Relaxed structures from a DFT study of these cases:
- a 2-atom Co cluster on bare Si(100), with buckled dimers (p(2×2))
- a single Co adatom on bare Si(100), with buckled dimers (p(2×2))
- a 3-atom Co cluster on bare Si(100), with buckled dimers (p(2×2))
- a 4-atom Co cluster on bare Si(100), with buckled dimers (p(2×2))
- a 5-atom Co cluster on bare Si(100), with buckled dimers (p(2×2))
- a 6-atom Co cluster on bare Si(100), with buckled dimers (p(2×2))

They can include metastable forms and reference structures, such as a clean host or a free molecule. Learned potentials proposed many of the starting structures, and made any amorphous part.

A slab (Co5H16Si56, net moment 5 μB), relaxed in r2SCAN+rVV10 with the first 32 atoms held:
77
Lattice="10.8715 0 0 0 10.8715 0 0 0 27.7" pbc="T T F"
H 0.814 0.798 2.007
H 6.227 0.815 2
H 1.92 1.904 2.007
H 7.338 1.927 2
H 3.515 3.532 2.007
H 8.969 3.509 2
H 4.622 4.638 2.007
H 10.08 4.621 2
H 6.25 6.233 2.007
H 0.791 6.251 2
H 7.356 7.34 2.007
H 1.903 7.362 2
H 3.533 8.945 2
H 8.951 8.968 2.007
H 4.644 10.056 2
H 10.057 10.074 2.007
Si 0 0 2.928
Si 5.436 0 2.928
Si 2.718 2.718 2.928
Si 8.154 2.718 2.928
Si 0 5.436 2.928
Si 5.436 5.436 2.928
Si 2.718 8.154 2.928
Si 8.154 8.154 2.928
Si 4.077 1.359 4.287
Si 9.513 1.359 4.287
Si 1.359 4.077 4.287
Si 6.795 4.077 4.287
Si 4.077 6.795 4.287
Si 9.513 6.795 4.287
Si 1.359 9.513 4.287
Si 6.795 9.513 4.287
Si 8.145 0.02 5.643
Si 10.847 2.723 5.633
Si 2.732 5.438 5.609
Si 8.152 5.418 5.632
Si 0.03 8.167 5.631
Si 5.399 8.188 5.646
Si 5.465 2.688 5.672
Si 2.724 10.832 5.7
Si 4.039 4.054 6.943
Si 6.728 6.75 6.901
Si 9.508 9.518 6.935
Si 1.284 1.318 6.952
Si 9.514 4.084 7.024
Si 1.543 6.931 6.969
Si 6.84 1.344 7.112
Si 4.135 9.55 7.139
Si 0.122 5.582 8.138
Si 8.111 8.103 8.159
Si 2.762 2.601 8.255
Si 5.419 5.388 8.269
Si 10.734 10.734 8.528
Si 5.5 0.006 8.583
Si 8.11 2.706 8.604
Si 2.855 8.154 8.557
Co 0.608 1.95 9.077
Co 9.771 4.218 9.453
Si 9.513 6.82 9.481
Si 1.358 4.076 9.56
Si 4.09 1.492 9.842
Si 6.568 4.041 9.786
Si 4.234 6.672 9.838
Si 1.281 9.379 9.841
Si 6.962 9.368 9.771
Si 9.514 1.566 10.207
Si 1.959 0.692 10.489
Si 9.07 10.141 10.488
Si 3.209 4.821 10.908
Si 7.925 5.624 10.922
Si 6.229 7.422 10.938
Si 10.521 8.308 11.154
Si 4.933 3.17 11.311
Si 0.579 2.378 11.429
Co 10.081 6.043 11.628
Co 9.533 3.752 11.713
Co 1.042 4.575 11.71

A slab (Co5H16Si56, net moment 2 μB), relaxed in r2SCAN+rVV10 with the first 32 atoms held:
77
Lattice="10.8715 0 0 0 10.8715 0 0 0 27.7" pbc="T T F"
H 0.814 0.798 2.007
H 6.227 0.815 2
H 1.92 1.904 2.007
H 7.338 1.927 2
H 3.515 3.532 2.007
H 8.969 3.509 2
H 4.622 4.638 2.007
H 10.08 4.621 2
H 6.25 6.233 2.007
H 0.791 6.251 2
H 7.356 7.34 2.007
H 1.903 7.362 2
H 3.533 8.945 2
H 8.951 8.968 2.007
H 4.644 10.056 2
H 10.057 10.074 2.007
Si 0 0 2.928
Si 5.436 0 2.928
Si 2.718 2.718 2.928
Si 8.154 2.718 2.928
Si 0 5.436 2.928
Si 5.436 5.436 2.928
Si 2.718 8.154 2.928
Si 8.154 8.154 2.928
Si 4.077 1.359 4.287
Si 9.513 1.359 4.287
Si 1.359 4.077 4.287
Si 6.795 4.077 4.287
Si 4.077 6.795 4.287
Si 9.513 6.795 4.287
Si 1.359 9.513 4.287
Si 6.795 9.513 4.287
Si 2.666 0.007 5.635
Si 5.434 2.766 5.636
Si 5.439 8.106 5.635
Si 8.207 10.865 5.635
Si 10.863 2.692 5.666
Si 2.749 5.44 5.666
Si 8.123 5.432 5.666
Si 0.009 8.18 5.666
Si 7.025 1.585 6.879
Si 3.847 9.287 6.879
Si 9.422 3.991 7.009
Si 1.45 6.881 7.009
Si 1.353 1.35 7.072
Si 4.09 4.079 7.072
Si 6.782 6.793 7.072
Si 9.519 9.522 7.072
Si 5.435 0.001 7.373
Si 0 5.436 8.104
Si 0 0 8.47
Si 2.665 2.772 8.457
Si 5.436 5.436 8.47
Si 8.207 8.101 8.457
Si 8.264 2.829 8.783
Si 2.607 8.043 8.783
Si 4.299 1.137 9.049
Si 6.572 9.735 9.048
Co 6.604 1.168 9.066
Co 4.268 9.704 9.066
Si 1.191 4.245 9.637
Si 9.681 6.628 9.637
Si 9.724 1.425 10.016
Si 6.86 4.289 10.016
Si 4.011 6.583 10.016
Si 1.147 9.447 10.016
Si 7.847 0.126 10.724
Co 3.29 2.146 10.718
Si 5.561 2.412 10.724
Si 5.311 8.46 10.724
Co 7.581 8.727 10.718
Si 3.025 10.746 10.724
Si 1.042 2.251 10.779
Si 3.185 4.394 10.779
Si 7.687 6.478 10.778
Si 9.83 8.622 10.779
Co 5.436 0 11.014

A slab (Co5H16Si56, net moment 1 μB), relaxed in PBEsol with the first 32 atoms held:
77
Lattice="10.8715 0 0 0 10.8715 0 0 0 27.7" pbc="T T F"
H 0.814 0.798 2.007
H 6.227 0.815 2
H 1.92 1.904 2.007
H 7.338 1.927 2
H 3.515 3.532 2.007
H 8.969 3.509 2
H 4.622 4.638 2.007
H 10.08 4.621 2
H 6.25 6.233 2.007
H 0.791 6.251 2
H 7.356 7.34 2.007
H 1.903 7.362 2
H 3.533 8.945 2
H 8.951 8.968 2.007
H 4.644 10.056 2
H 10.057 10.074 2.007
Si 0 0 2.928
Si 5.436 0 2.928
Si 2.718 2.718 2.928
Si 8.154 2.718 2.928
Si 0 5.436 2.928
Si 5.436 5.436 2.928
Si 2.718 8.154 2.928
Si 8.154 8.154 2.928
Si 4.077 1.359 4.287
Si 9.513 1.359 4.287
Si 1.359 4.077 4.287
Si 6.795 4.077 4.287
Si 4.077 6.795 4.287
Si 9.513 6.795 4.287
Si 1.359 9.513 4.287
Si 6.795 9.513 4.287
Si 10.805 2.747 5.613
Si 8.182 5.398 5.635
Si 2.694 5.497 5.616
Si 0.042 8.121 5.635
Si 8.142 0.002 5.66
Si 5.493 2.672 5.662
Si 5.43 8.17 5.659
Si 2.759 10.82 5.662
Si 1.274 1.314 6.834
Si 4.125 4.154 6.837
Si 6.824 6.772 6.923
Si 9.539 9.478 6.923
Si 6.843 1.344 7.124
Si 9.507 4.076 7.101
Si 1.358 6.792 7.102
Si 4.082 9.462 7.122
Si 2.372 3.061 7.869
Si 8.291 8.016 8.232
Si 5.48 5.418 8.255
Si 0.016 10.827 8.255
Si 5.022 0.411 8.399
Si 10.794 5.507 8.534
Si 8.165 2.809 8.582
Si 2.627 8.139 8.576
Si 6.717 9.593 9.057
Co 4.486 9.245 9.45
Co 7.063 0.952 9.453
Si 3.461 1.966 9.48
Si 9.571 1.236 9.722
Si 1.373 4.061 9.747
Si 4.197 6.732 9.721
Si 6.74 4.232 9.838
Si 1.219 9.576 9.834
Si 9.584 6.708 10.162
Co 8.046 8.26 10.398
Co 4.751 0.682 10.608
Si 0.856 1.903 10.642
Si 3.528 4.581 10.647
Si 5.894 7.884 10.903
Si 8.421 10.415 10.913
Si 2.549 0.316 11.046
Si 5.121 2.889 11.026
Si 7.554 6.039 11.231
Si 10.264 8.758 11.19
Co 6.287 10.02 11.191

A slab (Co5H16Si56, net moment 1 μB), relaxed in rev-vdW-DF2 with the first 32 atoms held:
77
Lattice="10.8715 0 0 0 10.8715 0 0 0 27.7" pbc="T T F"
H 0.814 0.798 2.007
H 6.227 0.815 2
H 1.92 1.904 2.007
H 7.338 1.927 2
H 3.515 3.532 2.007
H 8.969 3.509 2
H 4.622 4.638 2.007
H 10.08 4.621 2
H 6.25 6.233 2.007
H 0.791 6.251 2
H 7.356 7.34 2.007
H 1.903 7.362 2
H 3.533 8.945 2
H 8.951 8.968 2.007
H 4.644 10.056 2
H 10.057 10.074 2.007
Si 0 0 2.928
Si 5.436 0 2.928
Si 2.718 2.718 2.928
Si 8.154 2.718 2.928
Si 0 5.436 2.928
Si 5.436 5.436 2.928
Si 2.718 8.154 2.928
Si 8.154 8.154 2.928
Si 4.077 1.359 4.287
Si 9.513 1.359 4.287
Si 1.359 4.077 4.287
Si 6.795 4.077 4.287
Si 4.077 6.795 4.287
Si 9.513 6.795 4.287
Si 1.359 9.513 4.287
Si 6.795 9.513 4.287
Si 10.809 2.743 5.626
Si 8.179 5.401 5.649
Si 2.698 5.493 5.628
Si 0.04 8.124 5.649
Si 5.484 2.681 5.675
Si 5.433 8.168 5.676
Si 2.75 10.829 5.675
Si 8.145 10.87 5.677
Si 1.276 1.324 6.873
Si 4.117 4.154 6.877
Si 6.826 6.77 6.957
Si 9.542 9.477 6.958
Si 6.844 1.355 7.14
Si 9.512 4.077 7.119
Si 1.359 6.79 7.119
Si 4.073 9.464 7.139
Si 2.385 3.051 7.946
Si 5.488 5.411 8.298
Si 8.283 8.023 8.28
Si 0.026 10.82 8.297
Si 5.04 0.393 8.438
Si 8.181 2.797 8.613
Si 10.801 5.504 8.569
Si 2.637 8.127 8.609
Si 6.726 9.58 9.15
Co 7.071 0.936 9.509
Si 3.493 1.926 9.521
Co 4.499 9.231 9.511
Si 9.587 1.225 9.782
Si 1.37 4.067 9.812
Si 4.211 6.723 9.782
Si 6.756 4.219 9.884
Si 1.222 9.556 9.884
Si 9.611 6.692 10.231
Co 8.07 8.236 10.471
Co 4.77 0.667 10.696
Si 0.821 1.935 10.767
Si 3.496 4.623 10.773
Si 5.909 7.853 11.024
Si 8.46 10.397 11.025
Si 2.529 0.321 11.11
Si 5.108 2.911 11.088
Si 7.595 5.982 11.336
Si 10.326 8.713 11.325
Co 6.313 10 11.304

A slab (Co5H16Si56, net moment 1 μB), relaxed in PBEsol with the first 32 atoms held:
77
Lattice="10.8715 0 0 0 10.8715 0 0 0 27.7" pbc="T T F"
H 0.814 0.798 2.007
H 6.227 0.815 2
H 1.92 1.904 2.007
H 7.338 1.927 2
H 3.515 3.532 2.007
H 8.969 3.509 2
H 4.622 4.638 2.007
H 10.08 4.621 2
H 6.25 6.233 2.007
H 0.791 6.251 2
H 7.356 7.34 2.007
H 1.903 7.362 2
H 3.533 8.945 2
H 8.951 8.968 2.007
H 4.644 10.056 2
H 10.057 10.074 2.007
Si 0 0 2.928
Si 5.436 0 2.928
Si 2.718 2.718 2.928
Si 8.154 2.718 2.928
Si 0 5.436 2.928
Si 5.436 5.436 2.928
Si 2.718 8.154 2.928
Si 8.154 8.154 2.928
Si 4.077 1.359 4.287
Si 9.513 1.359 4.287
Si 1.359 4.077 4.287
Si 6.795 4.077 4.287
Si 4.077 6.795 4.287
Si 9.513 6.795 4.287
Si 1.359 9.513 4.287
Si 6.795 9.513 4.287
Si 8.126 0.071 5.618
Si 10.848 2.739 5.631
Si 2.702 5.452 5.635
Si 5.393 8.171 5.625
Si 5.463 2.694 5.652
Si 8.209 5.373 5.661
Si 0.068 8.107 5.666
Si 2.768 10.791 5.652
Si 1.325 1.278 6.829
Si 6.72 6.713 6.843
Si 9.537 9.572 6.825
Si 4.057 4.068 6.913
Si 6.798 1.36 7.111
Si 9.518 4.003 7.129
Si 1.46 6.797 7.122
Si 4.129 9.522 7.128
Si 7.817 8.446 7.893
Si 2.778 2.589 8.175
Si 5.456 5.375 8.268
Si 10.572 5.813 8.39
Si 10.786 10.687 8.449
Si 5.394 0.096 8.575
Si 8.045 2.668 8.64
Si 2.836 8.194 8.587
Co 0.607 1.919 8.829
Si 1.292 4.096 9.297
Co 9.887 3.875 9.388
Si 9.089 7.363 9.387
Co 1.75 6.308 9.468
Si 6.883 9.541 9.731
Si 4.076 1.602 9.848
Si 4.23 6.678 9.773
Si 6.67 4.148 9.853
Si 1.307 9.433 9.877
Si 9.562 1.471 10.015
Si 1.903 0.83 10.389
Si 9.118 10.02 10.388
Co 10.291 6.094 10.638
Si 6.395 7.381 10.632
Si 3.146 4.884 10.909
Si 8.074 5.76 10.956
Si 0.447 2.562 11.209
Si 10.549 8.263 11.19
Si 4.916 3.306 11.266
Co 1.027 4.683 11.361

A slab (Co5H16Si56, net moment 2 μB), relaxed in rev-vdW-DF2 with the first 32 atoms held:
77
Lattice="10.8715 0 0 0 10.8715 0 0 0 27.7" pbc="T T F"
H 0.814 0.798 2.007
H 6.227 0.815 2
H 1.92 1.904 2.007
H 7.338 1.927 2
H 3.515 3.532 2.007
H 8.969 3.509 2
H 4.622 4.638 2.007
H 10.08 4.621 2
H 6.25 6.233 2.007
H 0.791 6.251 2
H 7.356 7.34 2.007
H 1.903 7.362 2
H 3.533 8.945 2
H 8.951 8.968 2.007
H 4.644 10.056 2
H 10.057 10.074 2.007
Si 0 0 2.928
Si 5.436 0 2.928
Si 2.718 2.718 2.928
Si 8.154 2.718 2.928
Si 0 5.436 2.928
Si 5.436 5.436 2.928
Si 2.718 8.154 2.928
Si 8.154 8.154 2.928
Si 4.077 1.359 4.287
Si 9.513 1.359 4.287
Si 1.359 4.077 4.287
Si 6.795 4.077 4.287
Si 4.077 6.795 4.287
Si 9.513 6.795 4.287
Si 1.359 9.513 4.287
Si 6.795 9.513 4.287
Si 8.137 0.055 5.627
Si 10.858 2.725 5.642
Si 2.715 5.443 5.646
Si 5.393 8.174 5.642
Si 5.453 2.697 5.671
Si 8.197 5.383 5.666
Si 0.057 8.121 5.678
Si 2.745 10.817 5.69
Si 1.326 1.315 6.927
Si 6.734 6.733 6.878
Si 9.531 9.571 6.88
Si 4.055 4.069 6.96
Si 6.793 1.331 7.112
Si 9.512 4.005 7.107
Si 1.477 6.808 7.119
Si 4.123 9.525 7.149
Si 7.874 8.398 8.006
Si 2.775 2.633 8.285
Si 5.499 5.355 8.294
Si 10.661 5.763 8.39
Si 10.805 10.679 8.503
Si 5.413 0.069 8.617
Si 2.851 8.158 8.612
Si 8.06 2.57 8.671
Co 0.632 1.9 9.006
Co 9.761 3.916 9.358
Si 9.206 7.262 9.42
Si 1.183 4.041 9.53
Co 1.847 6.199 9.583
Si 4.269 6.65 9.813
Si 6.881 9.491 9.821
Si 4.122 1.601 9.906
Si 6.702 4.085 9.868
Si 1.342 9.417 9.917
Si 9.57 1.427 10.132
Si 1.987 0.772 10.534
Si 9.092 10.003 10.554
Co 10.397 6.007 10.755
Si 6.381 7.348 10.802
Si 3.211 4.809 10.967
Si 8.133 5.694 10.974
Si 10.594 8.234 11.254
Si 0.489 2.409 11.439
Si 5.032 3.222 11.43
Co 1.107 4.585 11.63

A slab (Co6H16Si56, net moment 7 μB), relaxed in r2SCAN+rVV10 with the first 32 atoms held:
78
Lattice="10.8715 0 0 0 10.8715 0 0 0 27.7" pbc="T T F"
H 0.814 0.798 2.007
H 6.227 0.815 2
H 1.92 1.904 2.007
H 7.338 1.927 2
H 3.515 3.532 2.007
H 8.969 3.509 2
H 4.622 4.638 2.007
H 10.08 4.621 2
H 6.25 6.233 2.007
H 0.791 6.251 2
H 7.356 7.34 2.007
H 1.903 7.362 2
H 3.533 8.945 2
H 8.951 8.968 2.007
H 4.644 10.056 2
H 10.057 10.074 2.007
Si 0 0 2.928
Si 5.436 0 2.928
Si 2.718 2.718 2.928
Si 8.154 2.718 2.928
Si 0 5.436 2.928
Si 5.436 5.436 2.928
Si 2.718 8.154 2.928
Si 8.154 8.154 2.928
Si 4.077 1.359 4.287
Si 9.513 1.359 4.287
Si 1.359 4.077 4.287
Si 6.795 4.077 4.287
Si 4.077 6.795 4.287
Si 9.513 6.795 4.287
Si 1.359 9.513 4.287
Si 6.795 9.513 4.287
Si 8.146 0.007 5.627
Si 10.859 2.73 5.63
Si 2.667 5.465 5.65
Si 0.03 8.095 5.631
Si 2.771 10.853 5.627
Si 5.442 2.717 5.679
Si 8.151 5.432 5.67
Si 5.402 8.209 5.652
Si 1.433 1.39 6.886
Si 4.032 4.108 6.945
Si 6.77 6.84 6.934
Si 9.487 9.436 6.883
Si 6.8 1.344 7.06
Si 9.504 4.065 7.057
Si 1.342 6.797 7.131
Si 4.068 9.546 7.127
Si 0.188 10.685 8.022
Si 5.242 5.636 8.194
Si 2.68 2.782 8.308
Si 8.075 8.212 8.297
Si 5.306 0.074 8.644
Si 10.762 5.574 8.606
Si 2.68 8.203 8.562
Si 8.012 2.841 8.679
Co 7.513 0.621 9.092
Co 10.213 3.368 9.103
Si 9.744 1.127 9.292
Si 6.448 4.384 9.65
Si 1.386 4.077 9.8
Si 4.182 6.908 9.837
Si 6.767 9.416 9.835
Si 1.234 9.618 9.811
Si 3.882 1.553 9.902
Si 9.287 6.979 9.883
Co 6.242 2.131 10.319
Co 8.679 4.644 10.311
Si 1.94 0.695 10.92
Si 3.12 5.098 10.947
Si 10.158 8.905 10.928
Co 8.683 2.185 10.977
Si 0.167 2.319 11.05
Si 8.547 10.693 11.039
Si 7.336 6.173 11.23
Si 4.74 3.46 11.28
Si 5.723 7.941 11.38
Co 6.987 3.903 11.887

A slab (Co6H16Si56, net moment 8 μB), relaxed in r2SCAN+rVV10 with the first 32 atoms held:
78
Lattice="10.8715 0 0 0 10.8715 0 0 0 27.7" pbc="T T F"
H 0.814 0.798 2.007
H 6.227 0.815 2
H 1.92 1.904 2.007
H 7.338 1.927 2
H 3.515 3.532 2.007
H 8.969 3.509 2
H 4.622 4.638 2.007
H 10.08 4.621 2
H 6.25 6.233 2.007
H 0.791 6.251 2
H 7.356 7.34 2.007
H 1.903 7.362 2
H 3.533 8.945 2
H 8.951 8.968 2.007
H 4.644 10.056 2
H 10.057 10.074 2.007
Si 0 0 2.928
Si 5.436 0 2.928
Si 2.718 2.718 2.928
Si 8.154 2.718 2.928
Si 0 5.436 2.928
Si 5.436 5.436 2.928
Si 2.718 8.154 2.928
Si 8.154 8.154 2.928
Si 4.077 1.359 4.287
Si 9.513 1.359 4.287
Si 1.359 4.077 4.287
Si 6.795 4.077 4.287
Si 4.077 6.795 4.287
Si 9.513 6.795 4.287
Si 1.359 9.513 4.287
Si 6.795 9.513 4.287
Si 8.155 0.012 5.645
Si 10.846 2.721 5.636
Si 2.732 5.43 5.601
Si 8.156 5.419 5.645
Si 0.026 8.166 5.616
Si 5.405 8.185 5.65
Si 5.461 2.693 5.67
Si 2.71 10.847 5.7
Si 6.758 6.772 6.922
Si 1.505 6.897 6.937
Si 9.539 9.526 6.939
Si 1.275 1.324 6.975
Si 9.483 4.043 7.039
Si 4.043 4.065 6.95
Si 6.836 1.341 7.095
Si 4.122 9.556 7.115
Si 0.083 5.584 8.169
Si 8.146 8.135 8.183
Si 2.771 2.612 8.257
Si 5.395 5.437 8.266
Si 2.823 8.148 8.499
Si 8.05 2.712 8.603
Si 10.696 10.713 8.606
Si 5.52 10.857 8.551
Co 0.648 1.901 9.105
Co 9.847 4.027 9.358
Si 9.403 6.73 9.543
Si 1.354 3.988 9.658
Si 4.029 1.374 9.802
Si 6.553 4.086 9.774
Si 4.248 6.774 9.798
Si 1.258 9.288 9.836
Si 6.999 9.421 9.773
Si 9.535 1.745 10.239
Co 0.815 6.229 10.271
Si 1.926 0.582 10.519
Si 9.096 10.262 10.468
Si 4.646 3.345 10.936
Si 6.201 7.515 10.944
Si 3.023 5.131 10.98
Si 7.835 5.625 10.989
Si 10.489 8.262 11.197
Si 0.681 2.322 11.497
Co 9.576 3.675 11.746
Co 0.994 4.524 11.879
Co 9.907 6.076 11.863

A slab (Co6H16Si56, net moment 4 μB), relaxed in r2SCAN+rVV10 with the first 32 atoms held:
78
Lattice="10.8715 0 0 0 10.8715 0 0 0 27.7" pbc="T T F"
H 0.814 0.798 2.007
H 6.227 0.815 2
H 1.92 1.904 2.007
H 7.338 1.927 2
H 3.515 3.532 2.007
H 8.969 3.509 2
H 4.622 4.638 2.007
H 10.08 4.621 2
H 6.25 6.233 2.007
H 0.791 6.251 2
H 7.356 7.34 2.007
H 1.903 7.362 2
H 3.533 8.945 2
H 8.951 8.968 2.007
H 4.644 10.056 2
H 10.057 10.074 2.007
Si 0 0 2.928
Si 5.436 0 2.928
Si 2.718 2.718 2.928
Si 8.154 2.718 2.928
Si 0 5.436 2.928
Si 5.436 5.436 2.928
Si 2.718 8.154 2.928
Si 8.154 8.154 2.928
Si 4.077 1.359 4.287
Si 9.513 1.359 4.287
Si 1.359 4.077 4.287
Si 6.795 4.077 4.287
Si 4.077 6.795 4.287
Si 9.513 6.795 4.287
Si 1.359 9.513 4.287
Si 6.795 9.513 4.287
Si 10.863 2.726 5.605
Si 8.147 5.457 5.635
Si 5.381 8.227 5.612
Si 2.794 10.79 5.57
Si 8.108 0.028 5.704
Si 5.481 2.682 5.662
Si 2.662 5.477 5.697
Si 0.031 8.116 5.677
Si 1.428 1.288 6.763
Si 4.117 4.099 6.898
Si 6.787 6.916 6.861
Si 9.462 9.448 6.942
Si 9.499 4.066 6.984
Si 4.038 9.503 7.105
Si 6.734 1.345 7.222
Si 1.315 6.802 7.24
Si 2.786 2.619 8.086
Si 5.487 5.504 8.145
Si 0.118 10.771 8.073
Si 8.17 8.089 8.373
Si 5.27 0.006 8.575
Si 2.764 8.175 8.594
Si 10.805 5.841 9.009
Si 7.73 2.414 9.138
Co 9.57 3.893 9.109
Si 10.198 1.634 9.343
Si 1.003 3.42 9.278
Si 7.377 4.868 9.398
Si 3.83 1.484 9.843
Si 4.329 6.73 9.785
Si 1.125 9.536 9.812
Si 6.883 9.588 9.752
Co 8.815 6.559 9.881
Si 6.587 7.386 10.593
Si 1.649 0.883 10.748
Si 9.94 8.572 10.669
Si 3.055 4.974 10.811
Si 4.808 3.395 10.881
Co 0.864 4.793 10.885
Si 8.617 10.671 10.924
Co 8.893 1.989 11.007
Co 7.011 3.466 11.051
Si 0.175 2.662 11.534
Co 9.361 4.41 11.52
Si 10.464 6.469 11.54
Si 7.457 5.57 11.833

A slab (Co6H16Si56, net moment 1 μB), relaxed in PBEsol with the first 32 atoms held:
78
Lattice="10.8715 0 0 0 10.8715 0 0 0 27.7" pbc="T T F"
H 0.814 0.798 2.007
H 6.227 0.815 2
H 1.92 1.904 2.007
H 7.338 1.927 2
H 3.515 3.532 2.007
H 8.969 3.509 2
H 4.622 4.638 2.007
H 10.08 4.621 2
H 6.25 6.233 2.007
H 0.791 6.251 2
H 7.356 7.34 2.007
H 1.903 7.362 2
H 3.533 8.945 2
H 8.951 8.968 2.007
H 4.644 10.056 2
H 10.057 10.074 2.007
Si 0 0 2.928
Si 5.436 0 2.928
Si 2.718 2.718 2.928
Si 8.154 2.718 2.928
Si 0 5.436 2.928
Si 5.436 5.436 2.928
Si 2.718 8.154 2.928
Si 8.154 8.154 2.928
Si 4.077 1.359 4.287
Si 9.513 1.359 4.287
Si 1.359 4.077 4.287
Si 6.795 4.077 4.287
Si 4.077 6.795 4.287
Si 9.513 6.795 4.287
Si 1.359 9.513 4.287
Si 6.795 9.513 4.287
Si 10.867 2.732 5.6
Si 0.036 8.097 5.638
Si 2.768 10.844 5.636
Si 8.154 10.863 5.6
Si 5.442 2.712 5.663
Si 8.153 5.435 5.663
Si 2.681 5.464 5.667
Si 5.399 8.205 5.671
Si 1.42 1.402 6.871
Si 9.479 9.442 6.883
Si 6.742 1.252 6.99
Si 4.078 4.112 6.959
Si 9.605 4.138 6.998
Si 6.758 6.807 6.955
Si 1.333 6.797 7.141
Si 4.072 9.562 7.151
Si 0.14 10.737 8.05
Si 8.049 2.806 8.343
Si 2.598 2.856 8.263
Si 5.3 5.581 8.3
Si 8.019 8.269 8.28
Si 2.707 8.17 8.581
Si 5.193 0.188 8.68
Si 10.682 5.705 8.654
Co 7.36 0.721 9.093
Co 10.097 3.567 9.124
Si 9.681 1.229 9.273
Si 6.688 4.197 9.554
Si 1.359 4.191 9.735
Si 6.672 9.49 9.763
Si 1.241 9.628 9.823
Si 3.766 1.671 9.925
Si 4.1 6.771 9.922
Si 9.188 7.069 9.942
Co 5.921 2.153 10.306
Co 8.671 4.954 10.406
Si 1.584 0.991 10.52
Si 9.885 9.255 10.516
Co 8.405 2.452 10.673
Si 8.329 0.134 11.088
Si 10.72 2.574 11.097
Si 4.668 3.735 11.205
Si 2.846 5.224 11.296
Si 7.077 6.166 11.295
Si 5.618 8.017 11.332
Co 6.781 4.027 11.702

A slab (Co6H16Si56, net moment 1 μB), relaxed in rev-vdW-DF2 with the first 32 atoms held:
78
Lattice="10.8715 0 0 0 10.8715 0 0 0 27.7" pbc="T T F"
H 0.814 0.798 2.007
H 6.227 0.815 2
H 1.92 1.904 2.007
H 7.338 1.927 2
H 3.515 3.532 2.007
H 8.969 3.509 2
H 4.622 4.638 2.007
H 10.08 4.621 2
H 6.25 6.233 2.007
H 0.791 6.251 2
H 7.356 7.34 2.007
H 1.903 7.362 2
H 3.533 8.945 2
H 8.951 8.968 2.007
H 4.644 10.056 2
H 10.057 10.074 2.007
Si 0 0 2.928
Si 5.436 0 2.928
Si 2.718 2.718 2.928
Si 8.154 2.718 2.928
Si 0 5.436 2.928
Si 5.436 5.436 2.928
Si 2.718 8.154 2.928
Si 8.154 8.154 2.928
Si 4.077 1.359 4.287
Si 9.513 1.359 4.287
Si 1.359 4.077 4.287
Si 6.795 4.077 4.287
Si 4.077 6.795 4.287
Si 9.513 6.795 4.287
Si 1.359 9.513 4.287
Si 6.795 9.513 4.287
Si 8.145 0 5.627
Si 10.865 2.734 5.627
Si 0.022 8.114 5.646
Si 2.754 10.854 5.645
Si 5.443 2.712 5.679
Si 8.155 5.433 5.679
Si 2.7 5.454 5.675
Si 5.413 8.178 5.676
Si 1.42 1.407 6.918
Si 9.468 9.447 6.923
Si 6.742 1.271 7.042
Si 4.088 4.107 6.999
Si 9.594 4.133 7.045
Si 6.762 6.789 6.998
Si 1.357 6.817 7.117
Si 4.054 9.524 7.121
Si 0.086 10.787 8.106
Si 2.628 2.842 8.329
Si 8.03 8.239 8.337
Si 7.989 2.876 8.437
Si 5.305 5.569 8.368
Si 2.683 8.191 8.605
Si 5.156 0.097 8.675
Si 10.778 5.723 8.666
Co 7.255 0.814 9.198
Co 10.038 3.636 9.207
Si 9.614 1.272 9.341
Si 6.648 4.232 9.743
Si 1.374 4.181 9.799
Si 6.688 9.488 9.809
Si 1.21 9.666 9.873
Si 3.829 1.62 9.968
Si 4.077 6.794 9.96
Si 9.251 7.032 9.974
Co 5.888 2.261 10.586
Co 8.598 4.989 10.621
Si 1.645 0.989 10.669
Si 9.889 9.218 10.663
Co 8.399 2.468 10.81
Si 8.29 0.114 11.158
Si 10.751 2.594 11.161
Si 4.594 3.807 11.435
Si 2.767 5.324 11.404
Si 5.535 8.103 11.413
Si 7.044 6.268 11.47
Co 6.718 4.133 11.949

A slab (Co6H16Si56, net moment 2.4 μB), relaxed in PBEsol with the first 32 atoms held:
78
Lattice="10.8715 0 0 0 10.8715 0 0 0 27.7" pbc="T T F"
H 0.814 0.798 2.007
H 6.227 0.815 2
H 1.92 1.904 2.007
H 7.338 1.927 2
H 3.515 3.532 2.007
H 8.969 3.509 2
H 4.622 4.638 2.007
H 10.08 4.621 2
H 6.25 6.233 2.007
H 0.791 6.251 2
H 7.356 7.34 2.007
H 1.903 7.362 2
H 3.533 8.945 2
H 8.951 8.968 2.007
H 4.644 10.056 2
H 10.057 10.074 2.007
Si 0 0 2.928
Si 5.436 0 2.928
Si 2.718 2.718 2.928
Si 8.154 2.718 2.928
Si 0 5.436 2.928
Si 5.436 5.436 2.928
Si 2.718 8.154 2.928
Si 8.154 8.154 2.928
Si 4.077 1.359 4.287
Si 9.513 1.359 4.287
Si 1.359 4.077 4.287
Si 6.795 4.077 4.287
Si 4.077 6.795 4.287
Si 9.513 6.795 4.287
Si 1.359 9.513 4.287
Si 6.795 9.513 4.287
Si 8.139 0.032 5.622
Si 0.029 2.685 5.638
Si 8.169 5.401 5.584
Si 0.013 8.189 5.619
Si 5.396 8.174 5.613
Si 5.429 2.701 5.673
Si 2.715 5.45 5.657
Si 2.716 0 5.767
Si 6.785 6.774 6.832
Si 9.368 3.891 6.914
Si 9.578 9.627 6.927
Si 4.007 4.024 7.009
Si 1.473 6.957 6.976
Si 6.796 1.321 7.057
Si 1.367 1.446 7.129
Si 4.086 9.432 7.125
Si 0.158 5.282 7.889
Si 8.146 8.175 8.084
Si 5.551 5.355 8.193
Si 5.582 10.706 8.47
Si 8.296 2.342 8.558
Si 10.855 10.779 8.575
Si 2.974 7.986 8.658
Si 2.891 2.913 8.785
Co 9.365 4.326 9.147
Co 0.779 2.026 9.239
Si 9.475 6.667 9.186
Co 0.976 6.952 9.253
Si 6.985 4.055 9.534
Si 4.221 1.153 9.838
Si 0.96 4.322 9.844
Si 1.353 9.273 9.786
Si 7.074 9.374 9.797
Si 4.414 6.534 9.863
Si 9.642 1.416 10.322
Si 6.664 7.105 10.422
Si 9.286 9.947 10.44
Si 2.064 0.582 10.532
Si 5.082 3.136 10.596
Si 3.377 4.678 10.974
Co 10.38 5.805 10.987
Si 10.653 8.006 11.043
Co 10.217 3.369 11.142
Si 8.229 5.382 11.078
Si 1.155 2.376 11.779
Co 1.453 4.553 11.912
